Relaxed point defects in NiNb (R-3m)

Each is one defect in a periodic cell, named by the atoms that it adds and removes. Nearby atoms may have rearranged, and its site needn't be the most stable one. Unless it was free, the lattice is the bulk crystal's, which may come from another functional.

One Nb vacancy (Nb51Ni52, net moment 6.2 μB), relaxed in r2SCAN:
103
Lattice="9.7515 0 0 -4.8758 8.4451 0 19.503 -11.2601 17.7033" pbc="T T T"
Ni 4.876 0.036 0.022
Ni 2.469 4.204 0.022
Ni 7.282 4.204 0.022
Nb 2.284 1.319 0.28
Nb 7.467 1.319 0.28
Nb 4.876 5.807 0.28
Ni 3.652 -0.672 1.989
Ni 6.1 -0.672 1.989
Ni 8.531 -0.705 1.954
Ni 10.972 -0.705 1.954
Ni 4.876 1.416 1.99
Ni 9.752 1.409 1.954
Ni 1.244 3.498 1.989
Ni 3.664 3.515 1.99
Ni 6.087 3.515 1.99
Ni 8.508 3.498 1.989
Ni 2.468 5.619 1.989
Ni 7.283 5.619 1.989
Nb 0 5.63 2.861
Nb 2.456 1.418 3.055
Nb 7.295 1.418 3.055
Nb 4.876 5.609 3.055
Nb 4.876 -0.018 4.348
Nb 9.752 0 4.292
Nb 2.423 4.231 4.348
Nb 7.329 4.231 4.348
Nb 7.306 -1.412 4.357
Nb 12.197 -1.412 4.357
Nb 4.876 2.815 4.385
Nb 9.752 2.824 4.357
Nb 14.627 -2.815 5.632
Nb 9.752 -2.813 5.673
Nb 7.316 1.406 5.673
Nb 12.187 1.406 5.673
Ni 7.308 -2.835 6.728
Ni 12.195 -2.835 6.728
Ni 6.075 -0.699 6.728
Ni 8.551 -0.693 6.722
Ni 10.952 -0.693 6.722
Ni 13.428 -0.699 6.728
Ni 4.876 1.384 6.733
Ni 9.752 1.387 6.722
Ni 3.636 3.531 6.733
Ni 6.115 3.531 6.733
Ni 8.518 3.533 6.728
Ni 10.985 3.533 6.728
Nb 9.752 -2.816 8.514
Nb 14.627 -2.815 8.496
Nb 7.313 1.408 8.514
Nb 12.19 1.408 8.514
Nb 19.503 -5.63 8.856
Nb 7.32 -1.404 8.85
Nb 12.183 -1.404 8.85
Nb 9.752 2.808 8.85
Nb 12.19 -4.222 9.189
Nb 17.065 -4.222 9.189
Nb 9.752 0 9.177
Nb 14.627 -0.001 9.189
Ni 13.39 -6.346 10.976
Ni 15.864 -6.346 10.976
Ni 18.265 -6.345 10.975
Ni 20.741 -6.345 10.975
Ni 14.627 -4.202 10.967
Ni 19.503 -4.2 10.975
Ni 10.951 -2.121 10.976
Ni 13.426 -2.121 10.967
Ni 15.829 -2.121 10.967
Ni 18.303 -2.121 10.976
Ni 12.188 0.021 10.976
Ni 17.066 0.021 10.976
Nb 12.188 -4.223 12.032
Nb 17.066 -4.223 12.032
Nb 9.752 0 12.035
Nb 14.627 0.001 12.032
Nb 14.627 -5.636 13.339
Nb 19.503 -5.63 13.343
Nb 14.627 -2.815 13.336
Nb 12.184 -1.405 13.339
Nb 17.07 -1.405 13.339
Nb 17.074 -7.033 13.393
Nb 21.932 -7.033 13.393
Nb 19.503 -2.825 13.393
Nb 19.503 -8.492 14.666
Nb 24.379 -8.445 14.669
Nb 17.024 -4.199 14.666
Nb 21.982 -4.199 14.666
Ni 17.059 -8.448 15.742
Ni 21.947 -8.448 15.742
Ni 15.841 -6.337 15.742
Ni 18.283 -6.334 15.715
Ni 20.723 -6.334 15.715
Ni 23.165 -6.337 15.742
Ni 14.627 -4.222 15.715
Ni 19.503 -4.221 15.715
Ni 13.409 -2.112 15.715
Ni 15.846 -2.112 15.715
Ni 18.284 -2.105 15.742
Ni 20.722 -2.105 15.742
Nb 24.379 -8.445 17.441
Nb 19.503 -8.068 17.429
Nb 17.392 -4.411 17.429
Nb 21.614 -4.411 17.429
Ni 14.627 -2.815 17.668

One Ni vacancy (Nb52Ni51, net moment 9.4 μB), relaxed in r2SCAN:
103
Lattice="9.7515 0 0 -4.8758 8.4451 0 19.503 -11.2601 17.7033" pbc="T T T"
Ni 4.876 0 0
Ni -2.438 4.223 0
Ni 2.438 4.223 0
Nb 2.47 1.426 0.319
Nb 7.281 1.426 0.319
Nb 0 5.63 0.344
Nb 4.876 5.593 0.319
Ni 8.54 -0.699 1.909
Ni 10.963 -0.699 1.909
Ni 9.752 1.399 1.909
Ni 3.654 -0.701 1.981
Ni 6.097 -0.701 1.981
Ni 4.876 1.407 1.986
Ni 1.22 3.515 1.981
Ni 3.657 3.519 1.986
Ni 6.095 3.519 1.986
Ni 8.531 3.515 1.981
Ni 2.442 5.631 1.981
Ni 7.31 5.631 1.981
Nb 2.423 1.399 3.059
Nb 7.328 1.399 3.059
Nb 0 5.63 3.08
Nb 4.876 5.647 3.059
Nb 7.324 -1.401 4.348
Nb 12.179 -1.401 4.348
Nb 4.876 0.004 4.338
Nb 9.752 0 4.329
Nb 9.752 2.803 4.348
Nb 2.442 4.22 4.338
Nb 7.31 4.22 4.338
Nb 4.876 2.815 4.369
Nb 9.752 -2.81 5.676
Nb 14.627 -2.815 5.681
Nb 7.318 1.405 5.676
Nb 12.185 1.405 5.676
Ni 7.315 -2.835 6.728
Ni 12.188 -2.835 6.728
Ni 6.078 -0.693 6.728
Ni 8.551 -0.693 6.735
Ni 10.952 -0.693 6.735
Ni 13.425 -0.693 6.728
Ni 4.876 1.385 6.735
Ni 9.752 1.386 6.735
Ni 3.638 3.53 6.735
Ni 6.114 3.53 6.735
Ni 8.514 3.528 6.728
Ni 10.989 3.528 6.728
Nb 9.752 -2.815 8.521
Nb 14.627 -2.815 8.516
Nb 7.314 1.407 8.521
Nb 12.189 1.407 8.521
Nb 9.752 -5.63 8.852
Nb 14.627 -5.63 8.852
Nb 7.314 -1.408 8.852
Nb 12.189 -1.408 8.852
Nb 12.189 -4.223 9.183
Nb 17.065 -4.223 9.183
Nb 9.752 0 9.188
Nb 14.627 0 9.183
Ni 13.39 -6.343 10.976
Ni 15.864 -6.343 10.976
Ni 18.265 -6.345 10.969
Ni 20.741 -6.345 10.969
Ni 14.627 -4.201 10.969
Ni 19.503 -4.2 10.969
Ni 10.953 -2.122 10.976
Ni 13.427 -2.122 10.969
Ni 15.828 -2.122 10.969
Ni 18.301 -2.122 10.976
Ni 12.191 0.02 10.976
Ni 17.064 0.02 10.976
Nb 12.194 -4.22 12.028
Nb 17.061 -4.22 12.028
Nb 9.752 0 12.023
Nb 14.627 -0.005 12.028
Nb 19.503 -5.63 13.334
Nb 17.069 -7.035 13.365
Nb 21.937 -7.035 13.365
Nb 14.627 -5.618 13.355
Nb 14.627 -2.815 13.374
Nb 19.503 -2.819 13.365
Nb 12.2 -1.414 13.355
Nb 17.055 -1.414 13.355
Nb 19.503 -8.462 14.645
Nb 24.379 -8.445 14.624
Nb 17.051 -4.214 14.645
Nb 21.955 -4.214 14.645
Ni 17.069 -8.446 15.722
Ni 21.937 -8.446 15.722
Ni 15.847 -6.33 15.722
Ni 18.284 -6.334 15.717
Ni 20.722 -6.334 15.717
Ni 23.159 -6.33 15.722
Ni 19.503 -4.222 15.717
Ni 18.282 -2.114 15.722
Ni 20.724 -2.114 15.722
Ni 14.627 -4.214 15.794
Ni 13.416 -2.116 15.794
Ni 15.839 -2.116 15.794
Nb 19.503 -8.408 17.385
Nb 24.379 -8.445 17.359
Nb 17.097 -4.241 17.385
Nb 21.909 -4.241 17.385
